Relaxed crystal structures

KCdAs (P4/nmm), relaxed in r2SCAN:
{"group": "P4/nmm", "origin": 2, "cell": {"a": 4.57, "c": 7.927}, "sites": [["K", "2c", 0.25, 0.25, 0.6511], ["Cd", "2a", 0.75, 0.25, 0], ["As", "2c", 0.25, 0.25, 0.2059]]}

MgAgAs (F-43m), relaxed in r2SCAN:
{"group": "F-43m", "cell": {"a": 6.284}, "sites": [["Mg", "4a", 0, 0, 0], ["Ag", "4b", 0.5, 0.5, 0.5], ["As", "4c", 0.25, 0.25, 0.25]]}

KZnAs (P63/mmc), relaxed in r2SCAN:
{"group": "P6_3/mmc", "cell": {"a": 4.21, "c": 10.249}, "sites": [["K", "2a", 0, 0, 0], ["Zn", "2c", "1/3", "2/3", 0.25], ["As", "2d", "1/3", "2/3", 0.75]]}

KGeAs (P63mc), relaxed in r2SCAN:
{"group": "P6_3mc", "cell": {"a": 3.893, "c": 12.452}, "sites": [["K", "2b", "1/3", "2/3", 0.783], ["Ge", "2a", 0, 0, -0.0087], ["As", "2b", "1/3", "2/3", 0.0872]]}

RbGeAs (P63mc), relaxed in r2SCAN:
{"group": "P6_3mc", "cell": {"a": 3.939, "c": 12.999}, "sites": [["Rb", "2b", "1/3", "2/3", 0.7896], ["Ge", "2a", 0, 0, 0.0009], ["As", "2b", "1/3", "2/3", 0.0916]]}

NaGeAs (P63mc), relaxed in r2SCAN:
{"group": "P6_3mc", "cell": {"a": 3.783, "c": 11.345}, "sites": [["Na", "2b", "1/3", "2/3", 0.7996], ["Ge", "2a", 0, 0, -0.0001], ["As", "2b", "1/3", "2/3", 0.1084]]}

KGeAs (R3m), relaxed in r2SCAN:
{"group": "R3m", "cell": {"a": 3.882, "c": 18.873}, "sites": [["K", "3a", 0, 0, 0.1945], ["Ge", "3a", 0, 0, -0.0019], ["As", "3a", 0, 0, 0.3951]]}

NaCdAs (Pnma), relaxed in r2SCAN:
{"group": "Pnma", "cell": {"a": 7.551, "b": 4.46, "c": 8.072}, "sites": [["Na", "4c", 0.018, 0.25, 0.6742], ["Cd", "4c", 0.1507, 0.25, 0.0748], ["As", "4c", 0.7783, 0.25, 0.109]]}
